Relaxed structures: I-42m Cu2WS4(001) on P-31m CaSb2O6(10-12)

2 cells of Cu2WS4(001) on 1 of CaSb2O6(10-12), with [010] along [1-210]; the film is strained by −2.7% and −3.9% in the plane and +4.1% along its normal. The learned potential PET-MAD placed the film on the substrate, for up to three pairs of terminations. DFT then relaxed up to 6 Å on each side of the interface, with the rest of the substrate held and the rest of the film rigid, and the same atoms of each slab alone.

The strained slab of I-42m Cu2WS4(001) alone (16 Cu, 32 S and 8 W atoms), relaxed in r2SCAN+rVV10:
56
Lattice="5.2529 0 0 0 10.3765 0 0 0 32" pbc="T T F"
S 4.912 1.746 6.747
S 2.217 4.404 6.744
S 4.919 6.926 6.736
S 2.211 9.602 6.735
W 0.935 0.481 8.068
Cu 3.56 0.487 8.085
Cu 0.941 3.076 8.09
W 0.94 5.669 8.067
Cu 3.566 5.676 8.084
Cu 0.942 8.264 8.076
S 2.202 1.733 9.416
S 4.921 4.418 9.409
S 2.208 6.93 9.406
S 4.916 9.597 9.401
S 4.832 1.82 12.037
S 2.291 4.335 12.043
S 4.832 7.008 12.037
S 2.291 9.523 12.043
Cu 3.564 0.484 13.372
Cu 0.935 3.071 13.372
W 3.562 3.077 13.373
Cu 3.564 5.673 13.372
Cu 0.935 8.26 13.372
W 3.562 8.266 13.373
S 2.293 1.821 14.707
S 4.834 4.335 14.705
S 2.293 7.009 14.707
S 4.834 9.523 14.705
S 4.918 1.741 17.302
S 2.206 4.414 17.296
S 4.918 6.929 17.302
S 2.206 9.603 17.296
W 0.936 0.483 18.632
Cu 3.561 0.477 18.631
Cu 0.938 3.078 18.631
W 0.936 5.671 18.632
Cu 3.561 5.666 18.631
Cu 0.938 8.267 18.631
S 2.207 1.741 19.964
S 4.919 4.415 19.965
S 2.207 6.929 19.964
S 4.919 9.603 19.965
S 4.831 1.822 22.593
S 2.292 4.335 22.599
S 4.831 7.011 22.593
S 2.292 9.523 22.599
Cu 3.567 0.484 23.923
Cu 0.937 3.072 23.92
W 3.564 3.079 23.937
Cu 3.567 5.672 23.923
Cu 0.937 8.26 23.92
W 3.564 8.267 23.937
S 2.289 1.818 25.264
S 4.841 4.34 25.265
S 2.289 7.007 25.264
S 4.841 9.528 25.265
